Relaxed structures: P21/c La2Si2O7(001) on Pnma GeS(100)

2 cells of La2Si2O7(001) on 6 of GeS(100), with [010] along [001]; the film is strained by +0.8% and −0.4% in the plane and −0.2% along its normal. The learned potential PET-MAD placed the film on the substrate, for up to three pairs of terminations. DFT then relaxed up to 6 Å on each side of the interface, with the rest of the substrate held and the rest of the film rigid, and the same atoms of each slab alone.

The interface (60 Ge, 24 La, 84 O, 60 S and 24 Si atoms), relaxed in r2SCAN+rVV10:
252
Lattice="0 8.8186 0 -10.8062 0 0 0 0 60.48" pbc="T T F"
Ge -8.105 2.646 7.054
Ge -4.503 2.646 7.054
Ge -0.901 2.646 7.054
Ge -8.105 7.055 7.054
Ge -4.503 7.055 7.054
Ge -0.901 7.055 7.054
S -9.903 4.247 7.365
S -6.301 4.247 7.365
S -2.699 4.247 7.365
S -9.903 8.656 7.365
S -6.301 8.656 7.365
S -2.699 8.656 7.365
S -8.101 2.056 9.396
S -4.499 2.056 9.396
S -0.897 2.056 9.396
S -8.101 6.465 9.396
S -4.499 6.465 9.396
S -0.897 6.465 9.396
Ge -9.902 0.457 9.697
Ge -6.3 0.457 9.697
Ge -2.698 0.457 9.697
Ge -9.902 4.867 9.697
Ge -6.3 4.867 9.697
Ge -2.698 4.867 9.697
Ge -8.105 3.83 12.419
Ge -4.503 3.83 12.419
Ge -0.9 3.83 12.419
Ge -8.105 8.239 12.419
Ge -4.503 8.239 12.419
Ge -0.9 8.239 12.419
S -9.906 2.235 12.714
S -6.304 2.235 12.714
S -2.702 2.235 12.714
S -9.906 6.644 12.714
S -6.304 6.644 12.714
S -2.702 6.644 12.714
S -8.105 0.03 14.784
S -4.503 0.03 14.784
S -0.9 0.03 14.784
S -8.105 4.44 14.784
S -4.503 4.44 14.784
S -0.9 4.44 14.784
Ge -9.906 1.626 15.079
Ge -6.304 1.626 15.079
Ge -2.702 1.626 15.079
Ge -9.906 6.035 15.079
Ge -6.304 6.035 15.079
Ge -2.702 6.035 15.079
Ge -8.105 2.784 17.678
Ge -4.503 2.784 17.678
Ge -0.9 2.784 17.678
Ge -8.105 7.193 17.678
Ge -4.503 7.193 17.678
Ge -0.9 7.193 17.678
S -9.906 4.379 17.974
S -6.304 4.379 17.974
S -2.702 4.379 17.974
S -9.906 8.788 17.974
S -6.304 8.788 17.974
S -2.702 8.788 17.974
S -8.105 2.174 20.043
S -4.503 2.174 20.043
S -0.9 2.174 20.043
S -8.105 6.584 20.043
S -4.503 6.584 20.043
S -0.9 6.584 20.043
Ge -9.906 0.579 20.339
Ge -6.304 0.579 20.339
Ge -2.702 0.579 20.339
Ge -9.906 4.988 20.339
Ge -6.304 4.988 20.339
Ge -2.702 4.988 20.339
Ge -8.105 3.83 22.938
Ge -4.503 3.83 22.938
Ge -0.9 3.83 22.938
Ge -8.105 8.239 22.938
Ge -4.503 8.239 22.938
Ge -0.9 8.239 22.938
S -9.906 2.235 23.233
S -6.304 2.235 23.233
S -2.702 2.235 23.233
S -9.906 6.644 23.233
S -6.304 6.644 23.233
S -2.702 6.644 23.233
S -8.105 0.03 25.303
S -4.503 0.03 25.303
S -0.9 0.03 25.303
S -8.105 4.44 25.303
S -4.503 4.44 25.303
S -0.9 4.44 25.303
Ge -9.906 1.626 25.598
Ge -6.304 1.626 25.598
Ge -2.702 1.626 25.598
Ge -9.906 6.035 25.598
Ge -6.304 6.035 25.598
Ge -2.702 6.035 25.598
Ge -0.908 2.931 28.123
Ge -8.192 2.88 28.153
Ge -4.44 2.883 28.156
Ge -0.913 7.109 28.284
Ge -8.133 7.098 28.407
Ge -4.498 7.116 28.363
S -9.914 4.435 28.47
S -6.317 4.421 28.513
S -2.713 4.434 28.482
S -9.931 8.727 28.626
S -2.698 8.736 28.616
S -6.317 8.751 28.568
S -8.143 2.163 30.608
S -4.489 2.176 30.606
S -0.911 2.239 30.57
S -0.919 6.516 30.647
S -4.559 6.592 30.72
Ge -6.315 0.667 30.785
S -8.069 6.606 30.772
Ge -9.97 0.653 30.869
Ge -2.665 0.667 30.857
Ge -6.31 4.865 30.891
Ge -9.924 5.043 31.438
Ge -2.729 5.041 31.392
O -10.343 5.801 33.19
O -2.391 5.854 33.202
La -6.25 7.474 33.352
La -0.988 7.722 33.378
O -5.021 5.617 33.499
O -7.746 5.937 33.713
Si -3.681 6.119 34.19
Si -9.188 6.23 34.289
O -3.757 7.765 34.307
O -9.538 7.83 34.438
O -6.566 8.726 35.418
O -1.25 8.774 35.46
O -3.438 5.435 35.633
La -9.12 1.016 35.693
La -3.733 0.967 35.684
O -9.397 5.456 35.693
O -2.424 2.909 35.804
O -7.871 3.059 35.77
O -10.347 3.016 36.142
O -4.915 3.117 36.081
Si -3.557 3.971 36.334
Si -9.07 4.006 36.356
Si -6.474 8.575 37.039
Si -1.084 8.571 37.071
O -6.523 7.033 37.533
O -1.121 7.023 37.534
O -10.532 0.492 37.572
O -5.13 0.511 37.561
O -7.742 0.604 37.649
O -2.353 0.579 37.704
La -6.504 2.947 37.838
La -1.109 2.896 37.895
O -8.693 4.197 37.918
O -3.269 4.154 37.917
O -0.569 4.849 39.004
O -5.969 4.858 38.992
Si -6.364 6.416 39.047
Si -0.959 6.407 39.047
La -9.129 0.255 39.749
La -3.726 0.255 39.749
O -7.711 6.665 39.93
O -2.308 6.665 39.93
O -10.541 7.085 39.874
O -5.138 7.085 39.874
O -10.604 2.256 40.041
O -5.201 2.256 40.041
O -7.775 2.678 40.094
O -2.372 2.678 40.094
La -9.19 4.667 40.22
La -3.787 4.667 40.22
Si -6.551 2.01 40.922
Si -1.148 2.01 40.922
O -6.901 0.439 40.986
O -1.498 0.439 40.986
O -9.483 8.378 42.031
O -4.08 8.378 42.031
La -6.449 7.298 42.086
La -1.046 7.298 42.086
O -10.577 5.063 42.235
O -5.174 5.063 42.235
O -6.404 2.648 42.413
O -1.001 2.648 42.413
O -7.739 5.006 42.448
O -2.336 5.006 42.448
Si -6.402 4.194 42.903
Si -0.999 4.194 42.903
Si -9.257 8.493 43.621
Si -3.854 8.493 43.621
O -9.261 1.222 44.109
O -3.858 1.222 44.109
O -7.918 7.685 44.078
O -2.515 7.685 44.078
O -10.484 7.625 44.291
O -5.081 7.625 44.291
La -9.211 5.392 44.439
La -3.808 5.392 44.439
O -6.174 4.303 44.493
O -0.771 4.303 44.493
O -8.767 3.431 45.538
O -3.364 3.431 45.538
Si -9.113 1.859 45.601
Si -3.71 1.859 45.601
La -6.473 8.021 46.304
La -1.07 8.021 46.304
O -7.887 1.192 46.425
O -2.484 1.192 46.425
O -10.459 1.611 46.487
O -5.056 1.611 46.487
O -10.522 5.601 46.649
O -5.119 5.601 46.649
O -7.95 6.022 46.593
O -2.546 6.022 46.593
La -6.533 3.612 46.773
La -1.13 3.612 46.773
Si -9.298 6.269 47.477
Si -3.895 6.269 47.477
O -9.647 7.84 47.543
O -4.244 7.84 47.543
La -9.142 0.932 48.687
La -3.739 0.932 48.687
O -6.967 8.477 48.659
O -1.564 8.477 48.659
O -7.872 3.282 48.81
O -2.468 3.282 48.81
O -10.487 3.347 48.924
O -5.084 3.347 48.924
O -9.133 5.65 48.979
O -3.73 5.65 48.979
Si -9.143 4.102 49.433
Si -3.74 4.102 49.433
Si -6.658 8.699 50.242
Si -1.255 8.699 50.242
O -10.718 0.78 50.445
O -5.315 0.78 50.445
O -7.804 0.951 50.743
O -2.401 0.951 50.743
La -6.481 2.907 50.813
La -1.078 2.907 50.813
O -8.999 3.936 51.041
O -3.596 3.936 51.041
O -6.654 7.27 51.015
O -1.251 7.27 51.015
O -6.284 4.839 52.181
O -0.881 4.839 52.181
Si -6.42 6.491 52.429
Si -1.017 6.491 52.429
La -9.178 5.137 53.056
La -3.775 5.137 53.056
O -10.424 6.883 53.096
O -5.02 6.883 53.096
O -7.693 6.65 53.388
O -2.29 6.65 53.388

The strained slab of P21/c La2Si2O7(001) alone (24 La, 84 O and 24 Si atoms), relaxed in r2SCAN+rVV10:
132
Lattice="0 8.8186 0 -10.8062 0 0 0 0 33.6" pbc="T T F"
O -8.059 5.963 6.581
O -2.658 5.965 6.586
O -10.706 5.751 7.042
La -6.575 7.475 7.032
La -1.17 7.474 7.032
O -5.303 5.753 7.05
Si -9.27 6.16 7.618
Si -3.868 6.164 7.624
O -9.319 7.819 7.85
O -3.917 7.824 7.853
O -8.969 5.41 9.038
O -3.565 5.416 9.044
O -6.633 8.734 9.024
O -1.226 8.734 9.024
La -9.169 0.955 9.26
La -3.766 0.959 9.26
O -7.847 2.909 9.33
O -2.444 2.913 9.332
O -10.328 3.093 9.643
O -4.925 3.098 9.646
Si -8.98 3.99 9.832
Si -3.576 3.994 9.836
Si -6.505 8.564 10.636
Si -1.102 8.564 10.636
O -10.563 0.506 11.141
O -5.16 0.507 11.139
O -6.523 7.012 11.086
O -1.121 7.011 11.086
O -2.373 0.574 11.25
O -7.777 0.573 11.251
La -6.512 2.925 11.402
La -1.107 2.925 11.402
O -8.652 4.229 11.406
O -3.246 4.231 11.409
O -5.968 4.843 12.557
O -0.564 4.843 12.558
Si -6.368 6.398 12.601
Si -0.965 6.398 12.601
La -9.135 0.251 13.295
La -3.732 0.251 13.295
O -10.548 7.082 13.42
O -5.145 7.082 13.42
O -7.718 6.661 13.476
O -2.315 6.661 13.476
O -10.61 2.252 13.586
O -5.207 2.252 13.586
O -7.782 2.675 13.64
O -2.378 2.675 13.64
La -9.197 4.663 13.766
La -3.794 4.663 13.766
O -6.908 0.435 14.532
O -1.504 0.435 14.532
Si -6.557 2.006 14.468
Si -1.154 2.006 14.468
La -6.455 7.294 15.632
La -1.052 7.294 15.632
O -9.489 8.374 15.577
O -4.086 8.374 15.577
O -10.583 5.059 15.781
O -5.18 5.059 15.781
O -6.411 2.644 15.959
O -1.008 2.644 15.959
O -7.745 5.002 15.993
O -2.342 5.002 15.993
Si -6.409 4.191 16.449
Si -1.006 4.191 16.449
Si -9.263 8.489 17.167
Si -3.86 8.489 17.167
O -7.925 7.681 17.624
O -2.522 7.681 17.624
O -9.267 1.218 17.654
O -3.864 1.218 17.654
O -10.491 7.622 17.837
O -5.088 7.622 17.837
O -6.18 4.299 18.039
O -0.777 4.299 18.039
La -9.218 5.388 17.985
La -3.815 5.388 17.985
Si -9.12 1.855 19.147
Si -3.717 1.855 19.147
O -8.773 3.428 19.084
O -3.37 3.428 19.084
La -6.479 8.017 19.849
La -1.076 8.017 19.849
O -7.894 1.189 19.971
O -2.491 1.189 19.971
O -10.466 1.607 20.033
O -5.063 1.607 20.033
O -7.956 6.019 20.139
O -2.553 6.019 20.139
O -10.528 5.598 20.195
O -5.125 5.598 20.195
La -6.539 3.608 20.319
La -1.136 3.608 20.319
Si -9.304 6.265 21.023
Si -3.901 6.265 21.023
O -9.654 7.836 21.088
O -4.251 7.836 21.088
La -9.149 0.928 22.233
La -3.746 0.928 22.233
O -6.974 8.473 22.205
O -1.57 8.473 22.205
O -7.878 3.278 22.356
O -2.475 3.278 22.356
O -10.493 3.344 22.47
O -5.09 3.344 22.47
O -9.139 5.646 22.525
O -3.736 5.646 22.525
Si -9.15 4.098 22.979
Si -3.747 4.098 22.979
Si -6.664 8.695 23.788
Si -1.261 8.695 23.788
O -10.725 0.776 23.991
O -5.322 0.776 23.991
O -7.81 0.947 24.289
O -2.407 0.947 24.289
La -6.488 2.903 24.359
La -1.085 2.903 24.359
O -9.006 3.932 24.587
O -3.602 3.932 24.587
O -6.66 7.266 24.561
O -1.257 7.266 24.561
O -6.29 4.835 25.727
O -0.887 4.835 25.727
Si -6.426 6.487 25.975
Si -1.023 6.487 25.975
La -9.185 5.134 26.602
La -3.782 5.134 26.602
O -10.43 6.879 26.641
O -5.027 6.879 26.641
O -7.699 6.646 26.934
O -2.296 6.646 26.934

The strained slab of P21/c La2Si2O7(001) alone (24 La, 84 O and 24 Si atoms), relaxed in r2SCAN+rVV10:
132
Lattice="0 8.8186 0 -10.8062 0 0 0 0 33.6" pbc="T T F"
O -6.317 1.712 6.75
O -3.862 0.797 6.945
O -0.762 1.461 7.038
La -7.997 2.913 7.272
Si -5.346 0.704 7.545
O -8.957 1.016 7.488
O -5.831 8.013 7.812
Si -10.46 0.63 7.864
O -0.02 7.886 7.986
La -2.489 1.471 8.461
O -3.051 7.177 8.902
La -5.306 6.253 8.963
O -8.261 6.617 8.992
O -5.174 1.403 9.111
O -9.432 3.658 9.087
O -6.571 3.749 9.136
O -3.917 3.743 9.124
La -10.607 6.014 9.071
O -10.754 1.234 9.436
O -1.171 3.594 9.567
Si -5.238 2.947 9.654
Si -10.595 2.798 9.877
Si -8.068 7.07 10.518
Si -2.706 7.224 10.455
O -1.341 6.445 10.905
O -2.679 8.8 10.936
O -6.667 6.393 11.03
O -8.119 8.639 10.962
O -3.925 6.401 11.19
O -5.146 3.05 11.277
La -7.973 4.035 11.305
La -2.757 4.157 11.305
O -9.318 6.269 11.253
O -10.177 2.887 11.421
Si -7.965 0.508 12.444
O -7.564 2.068 12.373
O -2.205 2.132 12.35
Si -2.551 0.566 12.474
La -10.725 6.711 13.171
La -5.322 6.711 13.171
O -6.735 8.699 13.296
O -1.332 8.699 13.296
O -9.308 0.301 13.352
O -3.905 0.301 13.352
O -9.371 4.288 13.516
O -3.968 4.288 13.516
O -6.797 4.71 13.463
O -1.394 4.71 13.463
La -10.787 2.3 13.642
La -5.384 2.3 13.642
Si -8.147 4.957 14.344
Si -2.744 4.957 14.344
O -8.498 6.527 14.408
O -3.095 6.527 14.408
O -5.676 7.407 15.453
O -0.273 7.407 15.453
La -8.045 8.487 15.508
La -2.642 8.487 15.508
O -6.77 1.904 15.657
O -1.367 1.904 15.657
O -8.001 4.319 15.835
O -2.597 4.319 15.835
O -9.335 1.96 15.87
O -3.932 1.96 15.87
Si -7.998 2.772 16.325
Si -2.595 2.772 16.325
Si -5.45 7.292 17.043
Si -0.047 7.292 17.043
O -5.454 5.744 17.531
O -0.051 5.744 17.531
O -9.515 8.1 17.5
O -4.112 8.1 17.5
O -6.678 8.16 17.713
O -1.275 8.16 17.713
La -5.404 1.574 17.861
La -0.001 1.574 17.861
O -7.77 2.663 17.915
O -2.367 2.663 17.915
O -10.363 3.535 18.961
O -4.96 3.535 18.961
Si -10.71 5.107 19.023
Si -5.307 5.107 19.023
La -8.069 7.764 19.726
La -2.666 7.764 19.726
O -9.484 5.774 19.848
O -4.081 5.774 19.848
O -6.653 5.356 19.909
O -1.25 5.356 19.909
O -9.546 0.944 20.015
O -4.143 0.944 20.015
O -6.715 1.365 20.071
O -1.312 1.365 20.071
La -8.129 3.354 20.195
La -2.726 3.354 20.195
Si -5.491 0.697 20.899
Si -0.088 0.697 20.899
O -5.841 7.945 20.965
O -0.438 7.945 20.965
O -9.577 3.741 22.101
O -4.174 3.741 22.101
La -10.801 5.963 22.059
La -5.398 5.963 22.059
O -8.459 7.109 22.052
O -3.056 7.109 22.052
O -6.803 3.599 22.317
O -1.4 3.599 22.317
O -10.734 1.347 22.392
O -5.331 1.347 22.392
Si -5.413 2.915 22.837
Si -0.01 2.915 22.837
Si -8.217 7.093 23.64
Si -2.814 7.093 23.64
O -6.958 6.104 24.038
O -1.555 6.104 24.038
La -8.244 3.839 24.309
La -2.841 3.839 24.309
O -9.529 6.376 24.29
O -4.126 6.376 24.29
O -7.748 8.522 24.287
O -2.345 8.522 24.287
O -10.594 3.294 24.37
O -5.191 3.294 24.37
O -7.916 2.057 25.512
O -2.513 2.057 25.512
O -9.918 0.296 25.699
O -4.515 0.296 25.699
Si -8.326 0.524 25.684
Si -2.923 0.524 25.684
La -5.833 7.47 25.802
La -0.43 7.47 25.802
O -7.561 8.475 26.816
O -2.158 8.475 26.816
